Relaxed structures from a DFT study of interstitial H near the interface of pseudomorphic Si0.5Ge0.5 on Si(001)

They can include metastable forms and reference structures, such as a clean host or a free molecule. Learned potentials proposed many of the starting structures, and made any amorphous part.

A periodic cell (Ge60HSi180, charge +1), relaxed in r2SCAN:
241
Lattice="12.174 0 0 0 12.174 0 0 0 33.1968" pbc="T T T"
Ge 7.904 0.591 0.688
Si 11.584 1.817 0.674
Si 3.035 3.022 0.727
Si 6.668 4.265 0.67
Ge 10.338 5.472 0.666
Ge 1.822 6.673 0.711
Si 5.457 7.956 0.68
Ge 9.113 9.161 0.701
Ge 0.621 10.309 0.701
Si 4.26 11.569 0.722
Ge 0.018 0.02 2.109
Si 3.639 1.206 2.103
Ge 7.241 2.449 2.099
Ge 10.992 3.63 2.093
Si 2.398 4.818 2.101
Ge 6.071 6.108 2.051
Ge 9.781 7.316 2.127
Si 1.22 8.496 2.122
Si 4.877 9.75 2.081
Si 8.476 10.96 2.122
Si 1.855 0.612 3.511
Si 5.433 1.788 3.5
Ge 9.12 3.039 3.503
Si 0.616 4.26 3.516
Ge 4.21 5.488 3.478
Ge 7.896 6.73 3.523
Si 11.628 7.881 3.515
Ge 3.049 9.148 3.504
Si 6.67 10.337 3.482
Ge 10.313 11.556 3.505
Ge 1.21 2.428 4.934
Ge 4.823 3.622 4.906
Ge 8.502 4.866 4.948
Si 0.02 6.068 4.884
Si 3.64 7.307 4.896
Si 7.281 8.56 4.894
Ge 10.986 9.703 4.902
Si 2.453 11 4.898
Si 6.042 12.138 4.853
Ge 9.715 1.22 4.979
Si 7.822 0.55 6.255
Si 6.644 4.266 6.296
Ge 10.385 5.495 6.343
Ge 1.84 6.666 6.308
Ge 5.468 7.907 6.283
Ge 9.117 9.095 6.316
Ge 0.637 10.414 6.329
Si 4.253 11.586 6.27
Si 11.569 1.804 6.372
Si 3.023 3.058 6.357
Si 6.99 2.326 7.516
Ge 3.628 1.207 7.729
Si 11.087 3.664 7.696
Si 2.491 4.866 7.738
Ge 1.206 8.527 7.735
Ge 4.845 9.775 7.697
Ge 8.536 10.986 7.726
Si 0.008 0.034 7.78
Ge 6.083 6.063 7.754
Si 9.729 7.294 7.757
H 8.328 2.601 8.273
Si 7.928 6.712 9.109
Ge 6.692 10.361 9.146
Si 10.382 11.545 9.127
Si 1.81 0.615 9.165
Si 5.43 1.845 9.175
Ge 0.688 4.263 9.177
Si 4.257 5.457 9.154
Ge 11.535 7.911 9.181
Ge 3.034 9.155 9.179
Ge 9.485 3.14 9.354
Si 4.836 3.656 10.541
Si 2.409 10.999 10.54
Ge 6.116 0.048 10.579
Ge 9.791 1.123 10.626
Si 1.284 2.417 10.578
Ge 8.502 4.951 10.584
Si 0.046 6.094 10.568
Ge 3.665 7.273 10.583
Ge 7.314 8.5 10.568
Si 10.919 9.758 10.555
Ge 0.592 10.368 11.938
Si 7.929 0.623 12.025
Ge 11.655 1.805 12.017
Si 3.064 3.051 11.97
Ge 6.659 4.215 11.977
Ge 10.402 5.52 11.982
Si 1.832 6.645 11.974
Si 5.494 7.888 11.97
Si 9.129 9.187 11.957
Ge 4.22 11.604 11.959
Ge 1.226 8.491 13.344
Ge 4.895 9.729 13.345
Si 3.659 1.259 13.361
Si 7.34 2.425 13.395
Ge 10.968 3.66 13.425
Si 2.441 4.853 13.368
Ge 6.061 6.087 13.417
Ge 9.703 7.366 13.387
Si 8.564 10.979 13.362
Si 0.012 12.14 13.415
Ge 1.849 0.616 14.762
Ge 5.487 1.832 14.786
Si 9.11 3.066 14.789
Si 0.649 4.279 14.77
Si 4.22 5.455 14.798
Si 7.914 6.668 14.794
Ge 11.558 7.958 14.816
Ge 3.07 9.082 14.795
Ge 6.739 10.38 14.774
Si 10.363 11.56 14.763
Si 6.092 0.004 16.199
Ge 9.733 1.219 16.165
Ge 1.228 2.468 16.198
Si 4.871 3.674 16.181
Si 8.522 4.869 16.17
Ge 0.018 6.073 16.198
Si 3.66 7.254 16.198
Ge 7.321 8.497 16.195
Si 10.951 9.793 16.197
Ge 2.456 10.949 16.212
Si 6.698 4.272 17.539
Si 7.896 0.603 17.568
Si 11.562 1.834 17.578
Si 3.084 3.058 17.575
Si 10.328 5.461 17.561
Si 1.854 6.7 17.586
Si 5.461 7.895 17.568
Si 9.16 9.143 17.573
Si 0.589 10.359 17.576
Si 4.299 11.57 17.583
Si 0 0.011 18.933
Si 3.669 1.223 18.929
Si 7.302 2.444 18.911
Si 10.948 3.653 18.932
Si 2.451 4.871 18.939
Si 6.094 6.082 18.925
Si 9.752 7.303 18.918
Si 1.217 8.528 18.925
Si 4.876 9.73 18.927
Si 8.521 10.958 18.928
Si 1.834 0.615 20.282
Si 5.488 1.834 20.288
Si 9.123 3.043 20.285
Si 0.611 4.261 20.282
Si 4.273 5.479 20.295
Si 7.921 6.699 20.278
Si 11.572 7.906 20.286
Si 3.043 9.138 20.285
Si 6.7 10.339 20.288
Si 10.346 11.571 20.288
Si 6.091 -0.001 21.64
Si 9.735 1.219 21.647
Si 1.219 2.437 21.643
Si 8.523 4.873 21.642
Si 0.006 6.084 21.647
Si 3.656 7.309 21.643
Si 7.31 8.518 21.647
Si 10.957 9.738 21.639
Si 2.437 10.962 21.644
Si 4.876 3.654 21.653
Si 7.913 0.606 23.005
Si 11.565 1.828 23.001
Si 3.044 3.046 23.003
Si 6.701 4.264 23.008
Si 10.35 5.477 23.002
Si 1.831 6.697 23.003
Si 5.481 7.914 23.003
Si 9.135 9.129 23.004
Si 0.608 10.35 22.999
Si 4.264 11.569 23
Si 12.171 0 24.36
Si 3.652 1.219 24.36
Si 7.307 2.434 24.363
Si 10.957 3.652 24.363
Si 2.436 4.871 24.363
Si 6.088 6.088 24.365
Si 9.742 7.302 24.363
Si 1.217 8.524 24.359
Si 4.871 9.741 24.359
Si 8.522 10.954 24.363
Si 1.825 0.611 25.717
Si 5.478 1.826 25.719
Si 9.132 3.041 25.722
Si 0.608 4.264 25.721
Si 4.261 5.476 25.721
Si 7.915 6.694 25.723
Si 11.566 7.914 25.722
Si 3.043 9.132 25.716
Si 6.695 10.346 25.72
Si 10.346 11.565 25.722
Si 9.738 1.216 27.084
Si 1.217 2.438 27.077
Si 4.871 3.65 27.08
Si 8.521 4.865 27.082
Si 12.172 6.089 27.083
Si 3.648 7.304 27.074
Si 7.302 8.52 27.079
Si 10.954 9.74 27.082
Si 2.434 10.959 27.073
Si 6.085 12.172 27.076
Si 7.907 0.607 28.438
Si 11.568 1.826 28.439
Si 3.043 3.044 28.437
Si 6.695 4.255 28.442
Si 10.346 5.476 28.44
Si 1.825 6.699 28.439
Si 5.473 7.906 28.432
Si 9.124 9.132 28.441
Si 0.61 10.352 28.433
Si 4.258 11.565 28.434
Si 0.009 0.002 29.797
Si 3.648 1.216 29.795
Si 7.296 2.426 29.805
Si 10.957 3.649 29.8
Si 2.436 4.871 29.795
Si 6.077 6.08 29.795
Si 9.727 7.301 29.796
Si 1.216 8.53 29.795
Si 4.865 9.733 29.785
Si 8.516 10.96 29.801
Si 11.557 7.918 31.142
Si 6.681 10.347 31.149
Si 10.353 11.571 31.147
Si 1.833 0.604 31.166
Si 5.462 1.825 31.165
Si 9.128 3.035 31.155
Si 0.616 4.253 31.153
Si 4.256 5.475 31.165
Si 7.896 6.694 31.156
Si 3.046 9.131 31.154
Si 9.762 1.219 32.516
Si 1.23 2.433 32.526
Si 4.841 3.645 32.535
Si 8.481 4.853 32.501
Si -0.001 6.09 32.481
Si 3.661 7.312 32.514
Si 7.275 8.521 32.509
Si 10.952 9.744 32.495
Si 2.466 10.955 32.524
Si 6.051 12.161 32.511

A periodic cell (Ge60HSi180, charge +1), relaxed in r2SCAN:
241
Lattice="12.174 0 0 0 12.174 0 0 0 33.1968" pbc="T T T"
Ge 7.914 0.585 0.685
Si 11.6 1.807 0.668
Si 3.046 3.018 0.731
Si 6.678 4.258 0.668
Ge 10.347 5.469 0.668
Ge 1.835 6.668 0.717
Si 5.465 7.962 0.685
Ge 9.118 9.159 0.702
Ge 0.631 10.305 0.702
Si 4.267 11.555 0.716
Ge 6.077 6.104 2.041
Ge 0.029 0.016 2.11
Si 3.642 1.186 2.091
Ge 7.255 2.443 2.097
Ge 11.018 3.622 2.083
Si 2.414 4.814 2.112
Ge 9.79 7.317 2.128
Si 1.228 8.492 2.125
Si 4.893 9.754 2.096
Si 8.484 10.957 2.125
Si 1.864 0.61 3.514
Si 5.443 1.749 3.478
Ge 9.153 3.011 3.489
Si 0.629 4.256 3.523
Ge 4.236 5.482 3.488
Ge 7.893 6.732 3.512
Si 11.636 7.878 3.52
Ge 3.057 9.147 3.508
Si 6.684 10.354 3.505
Ge 10.323 11.549 3.503
Ge 1.226 2.427 4.943
Ge 4.816 3.571 4.878
Ge 8.56 4.871 4.908
Si 0.023 6.065 4.889
Si 3.632 7.298 4.901
Si 7.306 8.564 4.895
Ge 11.001 9.7 4.905
Si 2.465 11.002 4.906
Si 6.082 12.16 4.898
Ge 9.737 1.202 4.987
Si 6.783 3.934 6.133
Si 7.867 0.578 6.318
Ge 1.833 6.672 6.318
Ge 5.445 7.992 6.258
Ge 9.134 9.089 6.323
Ge 0.645 10.424 6.336
Si 4.257 11.622 6.274
Si 11.581 1.813 6.375
Si 3.035 3.059 6.372
Ge 10.404 5.471 6.36
H 6.309 5.107 7.048
Si 7.29 2.346 7.744
Si 11.002 3.621 7.729
Si 2.456 4.864 7.741
Ge 1.199 8.535 7.742
Ge 4.836 9.832 7.723
Ge 8.562 10.971 7.733
Si 0.009 0.041 7.788
Ge 3.649 1.226 7.751
Si 9.73 7.285 7.753
Ge 5.967 6.414 8.012
Si 5.472 1.872 9.15
Ge 9.143 3.024 9.086
Si 10.385 11.556 9.148
Si 1.815 0.629 9.168
Ge 0.632 4.244 9.164
Si 4.171 5.46 9.226
Si 7.982 6.743 9.199
Ge 11.529 7.91 9.188
Ge 3.021 9.171 9.189
Ge 6.703 10.39 9.16
Ge 8.512 4.863 10.539
Si 2.4 11.014 10.549
Ge 6.107 0.08 10.589
Ge 9.741 1.188 10.561
Si 1.266 2.423 10.579
Si 4.843 3.646 10.556
Si 0.034 6.083 10.566
Ge 3.63 7.308 10.631
Ge 7.316 8.547 10.611
Si 10.919 9.763 10.561
Ge 0.585 10.376 11.946
Si 7.938 0.633 12.016
Ge 11.605 1.816 11.977
Si 3.051 3.055 11.967
Ge 6.666 4.232 11.977
Ge 10.375 5.497 11.954
Si 1.796 6.651 11.998
Si 5.489 7.899 11.991
Si 9.141 9.209 11.986
Ge 4.215 11.613 11.96
Si 3.649 1.267 13.363
Si 7.334 2.43 13.389
Ge 10.96 3.661 13.417
Si 2.435 4.855 13.372
Ge 6.058 6.09 13.425
Ge 9.694 7.349 13.371
Ge 1.208 8.503 13.36
Ge 4.885 9.744 13.356
Si 8.561 11.001 13.374
Si 12.159 12.164 13.394
Ge 1.828 0.625 14.749
Ge 5.482 1.839 14.783
Si 9.103 3.072 14.786
Si 0.638 4.279 14.767
Si 4.213 5.46 14.801
Si 7.911 6.675 14.797
Ge 11.537 7.955 14.817
Ge 3.061 9.088 14.802
Ge 6.736 10.39 14.779
Si 10.36 11.573 14.769
Si 6.084 0.013 16.201
Ge 9.727 1.23 16.169
Ge 1.22 2.472 16.197
Si 4.866 3.678 16.181
Si 8.517 4.873 16.171
Ge 0.012 6.075 16.198
Si 3.655 7.259 16.201
Ge 7.317 8.503 16.196
Si 10.94 9.796 16.196
Ge 2.442 10.961 16.206
Si 6.693 4.276 17.539
Si 7.891 0.609 17.569
Si 11.557 1.839 17.581
Si 3.078 3.061 17.574
Si 10.323 5.464 17.562
Si 1.848 6.702 17.586
Si 5.457 7.899 17.569
Si 9.153 9.149 17.576
Si 0.581 10.361 17.574
Si 4.288 11.576 17.579
Si 12.168 0.013 18.932
Si 3.663 1.227 18.929
Si 7.298 2.449 18.913
Si 10.945 3.657 18.935
Si 2.447 4.873 18.939
Si 6.09 6.086 18.925
Si 9.749 7.306 18.918
Si 1.213 8.532 18.925
Si 4.869 9.736 18.924
Si 8.516 10.964 18.93
Si 1.829 0.617 20.282
Si 5.484 1.836 20.289
Si 9.12 3.046 20.287
Si 0.609 4.264 20.283
Si 4.27 5.481 20.295
Si 7.918 6.702 20.278
Si 11.569 7.909 20.286
Si 3.04 9.141 20.284
Si 6.695 10.343 20.287
Si 10.342 11.573 20.289
Si 6.088 0.002 21.641
Si 9.733 1.222 21.648
Si 1.217 2.438 21.643
Si 8.521 4.876 21.643
Si 0.005 6.087 21.647
Si 3.654 7.312 21.643
Si 7.308 8.521 21.646
Si 10.955 9.74 21.639
Si 2.435 10.965 21.644
Si 4.874 3.656 21.654
Si 7.911 0.607 23.006
Si 11.564 1.829 23.002
Si 3.043 3.046 23.003
Si 6.7 4.265 23.008
Si 10.35 5.478 23.002
Si 1.83 6.698 23.003
Si 5.48 7.915 23.003
Si 9.134 9.13 23.003
Si 0.607 10.351 22.999
Si 4.262 11.57 23.001
Si 12.172 0.002 24.361
Si 3.653 1.22 24.361
Si 7.307 2.435 24.363
Si 10.958 3.653 24.363
Si 2.437 4.871 24.363
Si 6.088 6.089 24.365
Si 9.742 7.304 24.363
Si 1.217 8.525 24.36
Si 4.872 9.742 24.359
Si 8.523 10.955 24.363
Si 1.826 0.611 25.717
Si 5.48 1.826 25.719
Si 9.134 3.04 25.723
Si 0.61 4.264 25.721
Si 4.263 5.476 25.721
Si 7.917 6.693 25.723
Si 11.567 7.914 25.722
Si 3.045 9.131 25.715
Si 6.697 10.345 25.72
Si 10.348 11.565 25.723
Si 9.742 1.216 27.084
Si 1.22 2.438 27.078
Si 4.873 3.649 27.081
Si 8.524 4.865 27.083
Si 0.001 6.088 27.082
Si 3.651 7.303 27.074
Si 7.306 8.518 27.08
Si 10.957 9.739 27.082
Si 2.437 10.958 27.073
Si 6.089 12.172 27.076
Si 7.912 0.605 28.438
Si 11.572 1.825 28.439
Si 3.048 3.043 28.438
Si 6.699 4.253 28.443
Si 10.35 5.475 28.441
Si 1.828 6.697 28.439
Si 5.477 7.903 28.431
Si 9.129 9.129 28.441
Si 0.615 10.35 28.433
Si 4.263 11.562 28.432
Si 0.016 0 29.797
Si 3.655 1.213 29.793
Si 7.302 2.425 29.805
Si 10.963 3.648 29.8
Si 2.442 4.871 29.797
Si 6.082 6.079 29.796
Si 9.733 7.3 29.799
Si 1.22 8.527 29.793
Si 4.87 9.73 29.784
Si 8.522 10.957 29.8
Si 11.564 7.915 31.145
Si 6.688 10.343 31.148
Si 10.36 11.567 31.146
Si 1.843 0.599 31.165
Si 5.469 1.822 31.164
Si 9.135 3.032 31.155
Si 0.623 4.251 31.155
Si 4.263 5.474 31.168
Si 7.902 6.691 31.157
Si 3.051 9.125 31.15
Si 9.772 1.215 32.514
Si 1.244 2.429 32.525
Si 4.848 3.641 32.534
Si 8.491 4.85 32.502
Si 0.009 6.088 32.486
Si 3.67 7.312 32.518
Si 7.282 8.519 32.51
Si 10.959 9.742 32.498
Si 2.472 10.946 32.52
Si 6.059 12.156 32.51

A periodic cell (Ge60HSi180, charge -1), relaxed in r2SCAN:
241
Lattice="12.174 0 0 0 12.174 0 0 0 33.1968" pbc="T T T"
Ge 7.907 0.597 0.698
Si 11.588 1.825 0.689
Si 3.048 3.027 0.737
Si 6.673 4.271 0.684
Ge 10.344 5.478 0.684
Ge 1.832 6.678 0.729
Si 5.456 7.974 0.693
Ge 9.116 9.174 0.717
Ge 0.627 10.332 0.709
Si 4.263 11.582 0.739
Ge 0.02 0.034 2.132
Si 3.643 1.216 2.127
Ge 7.251 2.452 2.113
Ge 10.993 3.633 2.113
Si 2.418 4.818 2.117
Ge 6.064 6.12 2.054
Ge 9.784 7.327 2.141
Si 1.23 8.519 2.123
Si 4.887 9.769 2.106
Si 8.485 10.975 2.144
Si 1.851 0.641 3.539
Si 5.445 1.796 3.52
Ge 9.124 3.029 3.528
Si 0.636 4.254 3.521
Ge 4.228 5.48 3.509
Ge 7.883 6.743 3.522
Si 11.641 7.911 3.513
Ge 3.052 9.16 3.522
Si 6.679 10.366 3.514
Ge 10.313 11.586 3.538
Si 0.038 6.085 4.845
Si 6.078 0 4.901
Ge 4.869 3.621 4.948
Ge 8.485 4.878 4.931
Si 3.641 7.31 4.91
Si 7.291 8.574 4.903
Ge 10.983 9.716 4.917
Si 2.455 11.019 4.914
Ge 9.759 1.245 5.04
Ge 1.178 2.436 4.984
Ge 10.394 5.515 6.25
Si 7.85 0.621 6.319
Ge 1.835 6.665 6.316
Ge 5.476 7.907 6.289
Ge 9.123 9.082 6.342
Ge 0.628 10.454 6.345
Si 4.263 11.601 6.282
Si 3.034 3.056 6.353
Si 6.695 4.225 6.357
Si 11.524 1.984 6.492
Ge 3.64 1.217 7.745
Si 7.237 2.397 7.714
Si 2.494 4.848 7.742
Ge 1.199 8.543 7.731
Ge 4.854 9.78 7.7
Ge 8.548 10.994 7.715
Si 12.153 0.097 7.769
Ge 6.098 6.062 7.756
Si 9.742 7.247 7.75
Si 10.891 3.925 7.94
H 10.442 5.211 8.859
Si 5.465 1.86 9.145
Ge 9.074 2.952 9.108
Si 4.263 5.446 9.148
Si 7.945 6.678 9.119
Ge 6.706 10.366 9.145
Si 10.385 11.538 9.133
Si 1.805 0.606 9.155
Ge 0.714 4.221 9.186
Ge 11.539 7.886 9.171
Ge 3.038 9.145 9.174
Si 4.832 3.639 10.54
Ge 8.5 4.842 10.513
Si 0.055 6.061 10.55
Si 10.922 9.739 10.537
Si 2.402 10.989 10.528
Ge 6.105 0.058 10.57
Ge 9.722 1.142 10.562
Si 1.29 2.393 10.583
Ge 3.662 7.258 10.58
Ge 7.319 8.485 10.551
Ge 10.373 5.476 11.915
Si 9.129 9.175 11.946
Ge 0.584 10.36 11.928
Ge 4.213 11.6 11.945
Si 7.925 0.603 12.02
Ge 11.598 1.803 11.957
Si 3.06 3.04 11.97
Ge 6.661 4.222 11.964
Si 1.819 6.64 11.969
Si 5.496 7.88 11.96
Ge 9.696 7.324 13.344
Ge 1.224 8.487 13.338
Ge 4.887 9.723 13.331
Si 3.657 1.252 13.359
Si 7.327 2.418 13.377
Ge 10.957 3.654 13.397
Si 2.437 4.848 13.361
Ge 6.05 6.076 13.412
Si 8.556 10.964 13.356
Si 12.157 12.152 13.374
Ge 1.826 0.612 14.735
Si 10.357 11.552 14.748
Ge 5.487 1.821 14.781
Si 9.101 3.058 14.768
Si 0.635 4.269 14.75
Si 4.211 5.45 14.795
Si 7.91 6.66 14.776
Ge 11.54 7.943 14.787
Ge 3.066 9.079 14.789
Ge 6.732 10.367 14.766
Ge 9.725 1.214 16.149
Ge 1.22 2.463 16.183
Si 4.866 3.666 16.173
Si 8.516 4.86 16.155
Ge 0.01 6.067 16.181
Si 3.652 7.25 16.194
Ge 7.316 8.485 16.185
Si 10.944 9.78 16.177
Ge 2.444 10.95 16.195
Si 6.087 12.168 16.194
Si 6.693 4.266 17.53
Si 10.322 5.455 17.549
Si 7.893 0.597 17.56
Si 11.554 1.829 17.566
Si 3.076 3.053 17.565
Si 1.843 6.695 17.577
Si 5.456 7.887 17.562
Si 9.154 9.138 17.562
Si 0.581 10.351 17.562
Si 4.288 11.566 17.572
Si 12.167 0.005 18.922
Si 3.663 1.22 18.922
Si 7.298 2.439 18.904
Si 10.943 3.648 18.923
Si 2.444 4.866 18.93
Si 6.088 6.076 18.919
Si 9.747 7.298 18.908
Si 1.21 8.524 18.918
Si 4.868 9.726 18.918
Si 8.518 10.953 18.921
Si 1.827 0.611 20.275
Si 5.483 1.831 20.282
Si 9.119 3.04 20.28
Si 0.605 4.258 20.276
Si 4.267 5.474 20.289
Si 7.917 6.697 20.272
Si 11.566 7.903 20.28
Si 3.038 9.134 20.278
Si 6.694 10.337 20.28
Si 10.342 11.568 20.282
Si 9.732 1.217 21.643
Si 1.215 2.434 21.638
Si 4.872 3.651 21.65
Si 8.52 4.871 21.638
Si 0.002 6.082 21.642
Si 3.652 7.307 21.639
Si 7.306 8.517 21.642
Si 10.954 9.735 21.636
Si 2.433 10.96 21.64
Si 6.088 12.171 21.636
Si 7.909 0.605 23.003
Si 11.562 1.827 22.999
Si 3.04 3.044 23.001
Si 6.698 4.264 23.005
Si 10.347 5.477 23
Si 1.827 6.696 23.001
Si 5.478 7.913 23
Si 9.131 9.128 23.002
Si 0.605 10.349 22.997
Si 4.26 11.568 22.998
Si 12.17 0.001 24.36
Si 3.65 1.219 24.36
Si 7.305 2.435 24.363
Si 10.956 3.653 24.363
Si 2.434 4.87 24.362
Si 6.086 6.089 24.364
Si 9.74 7.303 24.363
Si 1.215 8.523 24.359
Si 4.869 9.741 24.358
Si 8.52 10.955 24.363
Si 1.823 0.613 25.718
Si 5.477 1.828 25.72
Si 9.131 3.043 25.724
Si 0.607 4.267 25.723
Si 4.26 5.478 25.722
Si 7.914 6.696 25.724
Si 11.564 7.916 25.724
Si 3.042 9.133 25.717
Si 6.694 10.347 25.721
Si 10.345 11.567 25.724
Si 6.085 0.002 27.079
Si 9.74 1.219 27.087
Si 1.218 2.441 27.081
Si 4.872 3.653 27.083
Si 8.522 4.868 27.086
Si 12.172 6.092 27.087
Si 3.648 7.306 27.078
Si 7.303 8.522 27.083
Si 10.953 9.742 27.085
Si 2.434 10.961 27.076
Si 7.908 0.611 28.442
Si 11.569 1.831 28.444
Si 3.045 3.05 28.441
Si 6.696 4.258 28.448
Si 10.346 5.481 28.448
Si 1.825 6.704 28.446
Si 5.473 7.909 28.437
Si 9.125 9.135 28.447
Si 0.61 10.357 28.438
Si 4.258 11.569 28.438
Si 0.011 0.007 29.804
Si 3.651 1.223 29.8
Si 7.301 2.431 29.811
Si 10.96 3.655 29.809
Si 2.439 4.878 29.804
Si 6.08 6.086 29.803
Si 9.73 7.307 29.807
Si 1.215 8.536 29.802
Si 4.866 9.737 29.791
Si 8.517 10.964 29.808
Si 1.837 0.614 31.173
Si 5.467 1.83 31.171
Si 9.131 3.041 31.166
Si 0.62 4.26 31.165
Si 4.26 5.484 31.176
Si 7.898 6.701 31.168
Si 11.56 7.924 31.156
Si 3.045 9.141 31.162
Si 6.681 10.352 31.157
Si 10.355 11.578 31.154
Si 9.767 1.224 32.527
Si 1.236 2.44 32.54
Si 4.85 3.65 32.542
Si 8.487 4.86 32.514
Si 0.005 6.097 32.498
Si 3.663 7.324 32.524
Si 7.278 8.531 32.522
Si 10.955 9.754 32.508
Si 2.472 10.969 32.533
Si 6.054 12.166 32.521
